Relaxed structures: Mg2Cu3As

In Mg2Cu3As, every As atom was replaced by Si, P, Sb or Bi. Each began in the structure of Mg2Cu3As, and the atoms and the lattice relaxed within its symmetry.

Mg2Cu3As (R-3m), relaxed in vdW-DF-cx (VASP):
{"group": "R-3m", "cell": {"a": 5.03, "c": 12.239}, "sites": [["As", "3a", 0, 0, 0], ["Cu", "9d", 0, 0.5, 0.5], ["Mg", "6c", 0, 0, 0.3772]]}

Mg2Cu3As (R-3m), relaxed in r2SCAN-L (VASP):
{"group": "R-3m", "cell": {"a": 5.043, "c": 12.224}, "sites": [["As", "3a", 0, 0, 0], ["Cu", "9d", 0, 0.5, 0.5], ["Mg", "6c", 0, 0, 0.3772]]}

Mg2Cu3As (R-3m), relaxed in r2SCAN+D3(BJ)-ATM (our DFT code):
{"group": "R-3m", "cell": {"a": 4.999, "c": 12.114}, "sites": [["As", "3a", 0, 0, 0], ["Cu", "9d", 0, 0.5, 0.5], ["Mg", "6c", 0, 0, 0.377]]}

Mg2Cu3As (R-3m), relaxed in HISS (our DFT code):
{"group": "R-3m", "cell": {"a": 5.088, "c": 12.175}, "sites": [["As", "3a", 0, 0, 0], ["Cu", "9d", 0, 0.5, 0.5], ["Mg", "6c", 0, 0, 0.3759]]}

Mg2Cu3Si (R-3m), relaxed in r2SCAN-L (VASP):
{"group": "R-3m", "cell": {"a": 4.99, "c": 11.721}, "sites": [["Cu", "9d", 0, 0.5, 0.5], ["Mg", "6c", 0, 0, 0.3744], ["Si", "3a", 0, 0, 0]]}

Mg2Cu3Si (R-3m), relaxed in r2SCAN+D3(BJ)-ATM (our DFT code):
{"group": "R-3m", "cell": {"a": 4.955, "c": 11.66}, "sites": [["Cu", "9d", 0, 0.5, 0.5], ["Mg", "6c", 0, 0, 0.3746], ["Si", "3a", 0, 0, 0]]}

Mg2Cu3Si (R-3m), relaxed in HISS (our DFT code):
{"group": "R-3m", "cell": {"a": 5.02, "c": 11.765}, "sites": [["Cu", "9d", 0, 0.5, 0.5], ["Mg", "6c", 0, 0, 0.3738], ["Si", "3a", 0, 0, 0]]}

Mg2Cu3Si (R-3m), relaxed in HSE06 (our DFT code):
{"group": "R-3m", "cell": {"a": 5.028, "c": 11.796}, "sites": [["Cu", "9d", 0, 0.5, 0.5], ["Mg", "6c", 0, 0, 0.374], ["Si", "3a", 0, 0, 0]]}

Mg2Cu3P (R-3m), relaxed in PBEsol (our DFT code):
{"group": "R-3m", "cell": {"a": 4.959, "c": 11.648}, "sites": [["Cu", "9d", 0, 0.5, 0.5], ["Mg", "6c", 0, 0, 0.375], ["P", "3a", 0, 0, 0]]}

Mg2Cu3P (R-3m), relaxed in r2SCAN-L (VASP):
{"group": "R-3m", "cell": {"a": 4.991, "c": 11.728}, "sites": [["Cu", "9d", 0, 0.5, 0.5], ["Mg", "6c", 0, 0, 0.3751], ["P", "3a", 0, 0, 0]]}

Mg2Cu3P (R-3m), relaxed in r2SCAN+D3(BJ)-ATM (our DFT code):
{"group": "R-3m", "cell": {"a": 4.945, "c": 11.64}, "sites": [["Cu", "9d", 0, 0.5, 0.5], ["Mg", "6c", 0, 0, 0.3751], ["P", "3a", 0, 0, 0]]}

Mg2Cu3P (R-3m), relaxed in HISS (our DFT code):
{"group": "R-3m", "cell": {"a": 5.025, "c": 11.715}, "sites": [["Cu", "9d", 0, 0.5, 0.5], ["Mg", "6c", 0, 0, 0.3742], ["P", "3a", 0, 0, 0]]}

Mg2Cu3P (R-3m), relaxed in HSE06 (our DFT code):
{"group": "R-3m", "cell": {"a": 5.033, "c": 11.744}, "sites": [["Cu", "9d", 0, 0.5, 0.5], ["Mg", "6c", 0, 0, 0.3743], ["P", "3a", 0, 0, 0]]}

Mg2Cu3Sb (R-3m), relaxed in PBEsol (our DFT code):
{"group": "R-3m", "cell": {"a": 5.1, "c": 12.896}, "sites": [["Cu", "9d", 0, 0.5, 0.5], ["Mg", "6c", 0, 0, 0.3835], ["Sb", "3a", 0, 0, 0]]}

Mg2Cu3Sb (R-3m), relaxed in r2SCAN-L (VASP):
{"group": "R-3m", "cell": {"a": 5.108, "c": 13.081}, "sites": [["Cu", "9d", 0, 0.5, 0.5], ["Mg", "6c", 0, 0, 0.3855], ["Sb", "3a", 0, 0, 0]]}

Mg2Cu3Sb (R-3m), relaxed in r2SCAN+D3(BJ)-ATM (our DFT code):
{"group": "R-3m", "cell": {"a": 5.093, "c": 12.861}, "sites": [["Cu", "9d", 0, 0.5, 0.5], ["Mg", "6c", 0, 0, 0.3831], ["Sb", "3a", 0, 0, 0]]}

Mg2Cu3Sb (R-3m), relaxed in HISS (our DFT code):
{"group": "R-3m", "cell": {"a": 5.219, "c": 12.744}, "sites": [["Cu", "9d", 0, 0.5, 0.5], ["Mg", "6c", 0, 0, 0.379], ["Sb", "3a", 0, 0, 0]]}

Mg2Cu3Sb (R-3m), relaxed in HSE06 (our DFT code):
{"group": "R-3m", "cell": {"a": 5.21, "c": 12.859}, "sites": [["Cu", "9d", 0, 0.5, 0.5], ["Mg", "6c", 0, 0, 0.3801], ["Sb", "3a", 0, 0, 0]]}

Mg2Cu3Bi (R-3m), relaxed in PBEsol (our DFT code):
{"group": "R-3m", "cell": {"a": 4.938, "c": 15.075}, "sites": [["Bi", "3a", 0, 0, 0], ["Cu", "9d", 0, 0.5, 0.5], ["Mg", "6c", 0, 0, 0.4043]]}

Mg2Cu3Bi (R-3m), relaxed in vdW-DF-cx (VASP):
{"group": "R-3m", "cell": {"a": 4.948, "c": 15.232}, "sites": [["Bi", "3a", 0, 0, 0], ["Cu", "9d", 0, 0.5, 0.5], ["Mg", "6c", 0, 0, 0.4044]]}

Mg2Cu3Bi (R-3m), relaxed in r2SCAN-L (VASP):
{"group": "R-3m", "cell": {"a": 4.885, "c": 16.296}, "sites": [["Bi", "3a", 0, 0, 0], ["Cu", "9d", 0, 0.5, 0.5], ["Mg", "6c", 0, 0, 0.4117]]}

Mg2Cu3Bi (R-3m), relaxed in r2SCAN+D3(BJ)-ATM (our DFT code):
{"group": "R-3m", "cell": {"a": 4.884, "c": 15.556}, "sites": [["Bi", "3a", 0, 0, 0], ["Cu", "9d", 0, 0.5, 0.5], ["Mg", "6c", 0, 0, 0.4076]]}

Mg2Cu3Bi (R-3m), relaxed in HISS (our DFT code):
{"group": "R-3m", "cell": {"a": 4.982, "c": 15.595}, "sites": [["Bi", "3a", 0, 0, 0], ["Cu", "9d", 0, 0.5, 0.5], ["Mg", "6c", 0, 0, 0.4058]]}

Mg2Cu3Bi (R-3m), relaxed in HSE06 (our DFT code):
{"group": "R-3m", "cell": {"a": 4.979, "c": 15.647}, "sites": [["Bi", "3a", 0, 0, 0], ["Cu", "9d", 0, 0.5, 0.5], ["Mg", "6c", 0, 0, 0.4062]]}

Mg2Cu3P (R-3m), held on the lattice of Mg2Cu3As, relaxed in r2SCAN (our DFT code):
{"group": "R-3m", "cell": {"a": 5.026, "c": 12.175}, "sites": [["Cu", "9d", 0, 0.5, 0.5], ["Mg", "6c", 0, 0, 0.3758], ["P", "3a", 0, 0, 0]]}

Mg2Cu3P (R-3m), held on the lattice of Mg2Cu3As, relaxed in PBEsol (our DFT code):
{"group": "R-3m", "cell": {"a": 5.012, "c": 12.129}, "sites": [["Cu", "9d", 0, 0.5, 0.5], ["Mg", "6c", 0, 0, 0.3757], ["P", "3a", 0, 0, 0]]}

Mg2Cu3P (R-3m), held on the lattice of Mg2Cu3As, relaxed in r2SCAN-L (VASP):
{"group": "R-3m", "cell": {"a": 5.043, "c": 12.226}, "sites": [["Cu", "9d", 0, 0.5, 0.5], ["Mg", "6c", 0, 0, 0.376], ["P", "3a", 0, 0, 0]]}

Mg2Cu3P (R-3m), held on the lattice of Mg2Cu3As, relaxed in r2SCAN+D3(BJ)-ATM (our DFT code):
{"group": "R-3m", "cell": {"a": 4.999, "c": 12.114}, "sites": [["Cu", "9d", 0, 0.5, 0.5], ["Mg", "6c", 0, 0, 0.3758], ["P", "3a", 0, 0, 0]]}

Mg2Cu3P (R-3m), held on the lattice of Mg2Cu3As, relaxed in HISS (our DFT code):
{"group": "R-3m", "cell": {"a": 5.088, "c": 12.174}, "sites": [["Cu", "9d", 0, 0.5, 0.5], ["Mg", "6c", 0, 0, 0.3748], ["P", "3a", 0, 0, 0]]}

Mg2Cu3P (R-3m), held on the lattice of Mg2Cu3As, relaxed in HSE06 (our DFT code):
{"group": "R-3m", "cell": {"a": 5.091, "c": 12.222}, "sites": [["Cu", "9d", 0, 0.5, 0.5], ["Mg", "6c", 0, 0, 0.3751], ["P", "3a", 0, 0, 0]]}
